Relaxed structures: I-42d CuInS2(101) on Pnnm FeAs2(001)

2 cells of CuInS2(101) on 2 of FeAs2(001), with [010] along [100]; the film is strained by −3.9% and −4.7% in the plane and +4.9% along its normal. The learned potential PET-MAD placed the film on the substrate, for up to three pairs of terminations. DFT then relaxed up to 6 Å on each side of the interface, with the rest of the substrate held and the rest of the film rigid, and the same atoms of each slab alone.

The interface (64 As, 20 Cu, 32 Fe, 20 In and 40 S atoms), relaxed in r2SCAN+rVV10:
176
Lattice="5.2411 0 0 0 11.9042 0 0 0 61.44" pbc="T T F"
As 3.525 0.884 6.639
As 1.719 5.07 6.636
As 3.525 6.836 6.639
As 1.719 11.022 6.636
Fe 2.623 2.978 6.765
Fe 2.623 8.931 6.765
Fe 0.004 0.001 7.999
As 0.93 2.15 7.985
As 4.315 3.803 7.984
Fe 0.004 5.953 7.999
As 0.93 8.102 7.985
As 4.315 9.755 7.984
As 3.555 0.822 9.455
Fe 2.621 2.977 9.485
As 1.691 5.133 9.456
As 3.555 6.774 9.455
Fe 2.621 8.929 9.485
As 1.691 11.085 9.456
Fe 0.002 0.001 10.887
As 0.94 2.162 10.877
As 4.303 3.789 10.877
Fe 0.002 5.954 10.887
As 0.94 8.114 10.877
As 4.303 9.741 10.877
As 3.556 0.818 12.31
Fe 2.621 2.976 12.31
As 1.685 5.134 12.31
As 3.556 6.77 12.31
Fe 2.621 8.928 12.31
As 1.685 11.086 12.31
Fe 0 0 13.742
As 0.936 2.158 13.742
As 4.306 3.794 13.742
Fe 0 5.952 13.742
As 0.936 8.11 13.742
As 4.306 9.746 13.742
As 3.556 0.818 15.173
Fe 2.621 2.976 15.173
As 1.685 5.134 15.173
As 3.556 6.77 15.173
Fe 2.621 8.928 15.173
As 1.685 11.086 15.173
Fe 0 0 16.605
As 0.936 2.158 16.605
As 4.306 3.794 16.605
Fe 0 5.952 16.605
As 0.936 8.11 16.605
As 4.306 9.746 16.605
As 3.556 0.818 18.037
Fe 2.621 2.976 18.037
As 1.685 5.134 18.037
As 3.556 6.77 18.037
Fe 2.621 8.928 18.037
As 1.685 11.086 18.037
Fe 0 0 19.469
As 0.936 2.158 19.469
As 4.306 3.794 19.469
Fe 0 5.952 19.469
As 0.936 8.11 19.469
As 4.306 9.746 19.469
As 3.556 0.818 20.9
Fe 2.621 2.976 20.9
As 1.685 5.134 20.9
As 3.556 6.77 20.9
Fe 2.621 8.928 20.9
As 1.685 11.086 20.9
Fe 0 0 22.332
As 0.936 2.158 22.332
As 4.306 3.794 22.332
Fe 0 5.952 22.332
As 0.936 8.11 22.332
As 4.306 9.746 22.332
As 3.55 0.811 23.75
Fe 2.617 2.977 23.763
As 1.683 5.139 23.787
As 3.56 6.762 23.788
Fe 2.628 8.921 23.773
As 1.688 11.077 23.756
As 0.92 2.152 25.123
Fe 5.24 11.893 25.145
As 4.3 3.8 25.192
Fe 5.24 5.937 25.221
As 0.949 8.098 25.218
As 4.318 9.731 25.194
As 3.568 0.797 26.613
Fe 2.645 2.957 26.595
Fe 2.615 8.937 26.645
As 1.668 11.065 26.624
As 1.64 5.13 26.738
As 3.534 6.769 26.685
As 0.933 2.14 27.8
Fe 0.018 11.897 27.919
As 4.302 9.815 28.024
Fe 5.123 5.948 28.056
As 4.274 3.703 28.175
As 0.858 8.096 28.164
S 3.709 6.23 29.839
S 0.757 0.625 29.896
In 2.215 8.188 30.388
In 4.46 2.664 30.585
S 3.775 9.996 31.074
S 1.185 4.042 31.239
In 2.201 11.715 31.818
In 4.988 5.873 31.927
S 1.073 7.797 32.609
S 3.516 1.721 32.659
Cu 4.776 9.419 33.033
Cu 2.172 3.478 33.176
S 3.416 5.304 33.763
S 0.751 11.226 33.757
Cu 4.835 1.152 34.407
Cu 2.237 7.123 34.437
S 3.614 8.853 34.93
S 0.951 2.871 34.967
In 4.827 4.778 35.687
In 2.207 10.73 35.687
S 3.763 0.603 36.355
S 1.142 6.555 36.355
In 2.206 2.377 37.026
In 4.827 8.33 37.026
S 3.612 4.238 37.774
S 0.991 10.19 37.774
Cu 2.192 5.93 38.285
Cu 4.812 11.882 38.285
S 0.78 1.778 38.94
S 3.4 7.73 38.94
Cu 4.807 3.579 39.594
Cu 2.187 9.531 39.594
S 0.991 5.265 40.099
S 3.612 11.217 40.099
In 2.207 1.17 40.852
In 4.827 7.122 40.852
S 3.763 2.947 41.521
S 1.142 8.899 41.521
In 2.206 4.721 42.192
In 4.827 10.673 42.192
S 0.991 0.629 42.94
S 3.612 6.582 42.94
Cu 4.812 2.322 43.451
Cu 2.192 8.274 43.451
S 0.78 4.122 44.105
S 3.4 10.074 44.105
Cu 4.807 5.923 44.759
Cu 2.187 11.875 44.759
S 3.612 1.657 45.265
S 0.991 7.609 45.265
In 2.207 3.514 46.017
In 4.827 9.466 46.017
S 3.763 5.291 46.686
S 1.142 11.243 46.686
In 4.827 1.113 47.357
In 2.206 7.065 47.357
S 0.991 2.973 48.105
S 3.612 8.925 48.105
Cu 4.812 4.666 48.616
Cu 2.192 10.618 48.616
S 3.4 0.513 49.27
S 0.78 6.465 49.27
Cu 2.244 2.366 49.893
Cu 4.865 8.318 49.893
S 3.641 4.051 50.468
S 1.02 10.003 50.468
In 2.242 5.922 51.172
In 4.863 11.874 51.172
S 1.104 1.84 51.792
S 3.724 7.792 51.792
In 4.749 3.538 52.675
In 2.129 9.49 52.675
S 0.873 5.568 53.215
S 3.493 11.52 53.215
Cu 2.531 1.712 53.478
Cu 5.152 7.664 53.478
Cu 2.317 4.298 54.139
Cu 4.938 10.251 54.139
S 3.765 2.921 54.843
S 1.145 8.873 54.843

The strained slab of I-42d CuInS2(101) alone (20 Cu, 20 In and 40 S atoms), relaxed in r2SCAN+rVV10:
80
Lattice="5.2411 0 0 0 11.9042 0 0 0 38.4" pbc="T T F"
S 1.027 0.357 6.651
S 3.648 6.309 6.651
In 5.205 2.065 7.893
S 1.287 4.066 7.939
In 2.584 8.017 7.893
S 3.908 10.018 7.939
In 4.892 5.707 8.655
In 2.272 11.659 8.655
S 3.515 1.716 9.589
S 0.894 7.668 9.588
Cu 2.134 3.503 9.966
Cu 4.754 9.455 9.966
S 3.447 5.256 10.631
S 0.827 11.208 10.631
Cu 4.869 1.114 11.303
Cu 2.248 7.066 11.303
S 0.995 2.852 11.828
S 3.616 8.804 11.828
In 4.861 4.75 12.573
In 2.241 10.702 12.573
S 3.797 0.575 13.242
S 1.176 6.527 13.242
In 2.24 2.349 13.913
In 4.861 8.301 13.913
S 3.646 4.209 14.661
S 1.025 10.161 14.661
Cu 2.226 5.902 15.172
Cu 4.846 11.854 15.172
S 0.814 1.749 15.826
S 3.434 7.701 15.826
Cu 4.841 3.55 16.48
Cu 2.221 9.502 16.48
S 1.025 5.237 16.986
S 3.646 11.189 16.986
In 2.241 1.141 17.739
In 4.861 7.093 17.739
S 3.797 2.918 18.407
S 1.176 8.87 18.407
In 2.24 4.693 19.078
In 4.861 10.645 19.078
S 1.025 0.601 19.826
S 3.646 6.553 19.826
Cu 4.846 2.293 20.338
Cu 2.226 8.245 20.338
S 0.814 4.093 20.992
S 3.434 10.045 20.992
Cu 4.841 5.894 21.646
Cu 2.221 11.846 21.646
S 3.646 1.628 22.152
S 1.025 7.58 22.152
In 2.241 3.485 22.904
In 4.861 9.437 22.904
S 3.797 5.262 23.573
S 1.176 11.214 23.573
In 4.861 1.084 24.244
In 2.24 7.036 24.244
S 1.025 2.945 24.992
S 3.646 8.897 24.992
Cu 4.846 4.637 25.503
Cu 2.226 10.589 25.503
S 3.434 0.485 26.157
S 0.814 6.437 26.157
Cu 2.278 2.337 26.78
Cu 4.899 8.29 26.78
S 3.675 4.022 27.354
S 1.054 9.974 27.354
In 2.276 5.894 28.059
In 4.897 11.846 28.059
S 1.138 1.811 28.679
S 3.758 7.763 28.679
In 4.783 3.509 29.562
In 2.163 9.461 29.562
S 0.906 5.539 30.102
S 3.527 11.491 30.102
Cu 2.565 1.683 30.365
Cu 5.186 7.636 30.365
Cu 2.351 4.27 31.025
Cu 4.972 10.222 31.025
S 3.799 2.893 31.73
S 1.179 8.845 31.73

The interface (64 As, 20 Cu, 32 Fe, 20 In and 40 S atoms), relaxed in r2SCAN+rVV10:
176
Lattice="5.2411 0 0 0 11.9042 0 0 0 61.44" pbc="T T F"
As 3.525 0.884 6.74
As 1.719 5.07 6.737
As 3.525 6.836 6.74
As 1.719 11.022 6.737
Fe 2.623 2.978 6.866
Fe 2.623 8.931 6.866
Fe 0.004 0.001 8.1
As 0.93 2.15 8.086
As 4.315 3.803 8.085
Fe 0.004 5.953 8.1
As 0.93 8.102 8.086
As 4.315 9.755 8.085
As 3.555 0.822 9.556
Fe 2.621 2.977 9.586
As 1.691 5.133 9.557
As 3.555 6.774 9.556
Fe 2.621 8.929 9.586
As 1.691 11.085 9.557
Fe 0.002 0.001 10.988
As 0.94 2.162 10.978
As 4.303 3.789 10.978
Fe 0.002 5.954 10.988
As 0.94 8.114 10.978
As 4.303 9.741 10.978
As 3.556 0.818 12.411
Fe 2.621 2.976 12.411
As 1.685 5.134 12.411
As 3.556 6.77 12.411
Fe 2.621 8.928 12.411
As 1.685 11.086 12.411
Fe 0 0 13.842
As 0.936 2.158 13.842
As 4.306 3.794 13.842
Fe 0 5.952 13.842
As 0.936 8.11 13.842
As 4.306 9.746 13.842
As 3.556 0.818 15.274
Fe 2.621 2.976 15.274
As 1.685 5.134 15.274
As 3.556 6.77 15.274
Fe 2.621 8.928 15.274
As 1.685 11.086 15.274
Fe 0 0 16.706
As 0.936 2.158 16.706
As 4.306 3.794 16.706
Fe 0 5.952 16.706
As 0.936 8.11 16.706
As 4.306 9.746 16.706
As 3.556 0.818 18.138
Fe 2.621 2.976 18.138
As 1.685 5.134 18.138
As 3.556 6.77 18.138
Fe 2.621 8.928 18.138
As 1.685 11.086 18.138
Fe 0 0 19.57
As 0.936 2.158 19.57
As 4.306 3.794 19.57
Fe 0 5.952 19.57
As 0.936 8.11 19.57
As 4.306 9.746 19.57
As 3.556 0.818 21.001
Fe 2.621 2.976 21.001
As 1.685 5.134 21.001
As 3.556 6.77 21.001
Fe 2.621 8.928 21.001
As 1.685 11.086 21.001
Fe 0 0 22.433
As 0.936 2.158 22.433
As 4.306 3.794 22.433
Fe 0 5.952 22.433
As 0.936 8.11 22.433
As 4.306 9.746 22.433
As 3.554 0.82 23.868
Fe 2.612 2.977 23.876
As 1.684 5.131 23.875
As 3.559 6.761 23.865
Fe 2.627 8.928 23.859
As 1.688 11.092 23.874
As 0.946 8.104 25.227
As 0.917 2.162 25.296
As 4.281 3.797 25.327
Fe 0.008 5.947 25.275
As 4.325 9.755 25.262
Fe -0.001 11.898 25.285
As 3.526 0.833 26.714
Fe 2.675 8.946 26.685
Fe 2.596 2.98 26.771
As 1.686 5.14 26.779
As 3.591 6.764 26.751
As 1.653 11.11 26.813
As 0.99 8.138 27.932
Fe 5.114 0.029 28.104
As 0.821 2.136 28.082
Fe 0.082 6.052 28.076
As 4.377 9.725 28.115
As 4.277 3.857 28.343
Cu 2.624 2.663 29.556
S 3.565 0.436 29.768
Cu 4.695 7.952 29.795
S 0.363 5.929 30.214
Cu 4.383 4.048 30.794
Cu 2.493 10.827 30.944
S 1.081 2.773 31.257
S 3.359 8.77 31.343
In 4.773 0.926 31.844
In 2.004 6.743 31.908
S 3.607 5.026 32.725
S 1.052 11.043 32.652
In 2.162 3.183 33.424
In 4.781 9.214 33.358
S 3.606 1.316 34.044
S 0.89 7.311 34.081
Cu 4.742 5.609 34.611
Cu 2.13 11.575 34.603
S 0.681 3.775 35.261
S 3.301 9.727 35.261
Cu 4.709 1.974 35.915
Cu 2.088 7.926 35.915
S 0.892 0.288 36.421
S 3.513 6.24 36.421
In 2.108 4.383 37.174
In 4.729 10.335 37.174
S 3.664 2.606 37.842
S 1.043 8.558 37.842
In 2.107 0.832 38.513
In 4.728 6.784 38.513
S 0.892 4.924 39.261
S 3.513 10.876 39.261
Cu 4.714 3.231 39.772
Cu 2.093 9.183 39.772
S 0.681 1.431 40.427
S 3.301 7.384 40.427
Cu 2.088 5.582 41.081
Cu 4.709 11.535 41.081
S 3.513 3.896 41.586
S 0.892 9.848 41.586
In 2.108 2.04 42.339
In 4.729 7.992 42.339
S 3.664 0.263 43.008
S 1.043 6.215 43.008
In 4.728 4.44 43.679
In 2.107 10.392 43.679
S 0.892 2.58 44.427
S 3.513 8.532 44.427
Cu 4.714 0.887 44.938
Cu 2.093 6.84 44.938
S 3.301 5.04 45.592
S 0.681 10.992 45.592
Cu 2.088 3.239 46.246
Cu 4.709 9.191 46.246
S 3.513 1.553 46.752
S 0.892 7.505 46.752
In 4.729 5.648 47.504
In 2.108 11.6 47.504
S 1.043 3.871 48.173
S 3.664 9.823 48.173
In 4.728 2.096 48.844
In 2.107 8.049 48.844
S 0.855 0.194 49.574
S 3.476 6.146 49.574
Cu 2.128 4.403 50.117
Cu 4.749 10.355 50.117
S 3.302 2.579 50.779
S 0.682 8.531 50.779
Cu 1.97 0.83 51.453
Cu 4.59 6.782 51.453
S 0.743 4.998 51.816
S 3.363 10.951 51.816
In 4.76 3.03 52.752
In 2.139 8.982 52.752
S 1.14 1.385 53.49
In 2.461 5.325 53.483
S 3.761 7.338 53.49
In 5.081 11.277 53.483
S 3.502 3.626 54.75
S 0.881 9.578 54.75

The strained slab of I-42d CuInS2(101) alone (20 Cu, 20 In and 40 S atoms), relaxed in r2SCAN+rVV10:
80
Lattice="5.2411 0 0 0 11.9042 0 0 0 38.4" pbc="T T F"
S 3.683 0.191 6.656
S 1.062 6.143 6.656
Cu 2.237 1.574 7.335
Cu 4.857 7.526 7.335
Cu 5.078 4.944 8.036
Cu 2.458 10.896 8.036
S 0.797 2.836 8.283
S 3.418 8.787 8.283
In 4.639 0.83 8.843
In 2.019 6.782 8.842
S 3.632 5.087 9.703
S 1.012 11.039 9.702
In 2.153 3.212 10.344
In 4.773 9.164 10.344
S 3.551 1.341 11.052
S 0.931 7.293 11.052
Cu 4.767 5.61 11.613
Cu 2.146 11.561 11.612
S 0.693 3.761 12.243
S 3.313 9.713 12.243
Cu 4.721 1.96 12.897
Cu 2.1 7.912 12.897
S 0.904 0.273 13.403
S 3.525 6.226 13.403
In 2.12 4.369 14.155
In 4.74 10.321 14.155
S 3.676 2.592 14.824
S 1.055 8.544 14.824
In 2.119 0.817 15.495
In 4.74 6.769 15.495
S 0.904 4.909 16.243
S 3.525 10.861 16.243
Cu 4.726 3.217 16.754
Cu 2.105 9.169 16.754
S 0.693 1.417 17.408
S 3.313 7.369 17.408
Cu 2.1 5.568 18.062
Cu 4.721 11.52 18.062
S 3.525 3.882 18.568
S 0.904 9.834 18.568
In 2.12 2.025 19.321
In 4.74 7.977 19.321
S 3.676 0.248 19.989
S 1.055 6.2 19.989
In 4.74 4.426 20.66
In 2.119 10.378 20.66
S 0.904 2.565 21.408
S 3.525 8.517 21.408
Cu 4.726 0.873 21.919
Cu 2.105 6.825 21.919
S 3.313 5.025 22.574
S 0.693 10.977 22.574
Cu 2.1 3.224 23.228
Cu 4.721 9.176 23.228
S 3.525 1.538 23.733
S 0.904 7.49 23.733
In 4.74 5.633 24.486
In 2.12 11.585 24.486
S 1.055 3.856 25.155
S 3.676 9.808 25.155
In 4.74 2.082 25.826
In 2.119 8.034 25.826
S 0.867 0.179 26.555
S 3.488 6.131 26.555
Cu 2.14 4.388 27.098
Cu 4.761 10.34 27.098
S 3.314 2.565 27.761
S 0.694 8.517 27.761
Cu 1.982 0.815 28.435
Cu 4.602 6.767 28.435
S 0.755 4.984 28.797
S 3.375 10.936 28.797
In 4.772 3.015 29.734
In 2.151 8.967 29.734
S 1.152 1.371 30.472
In 2.472 5.311 30.465
S 3.773 7.323 30.472
In 5.093 11.263 30.465
S 3.513 3.612 31.732
S 0.893 9.564 31.732
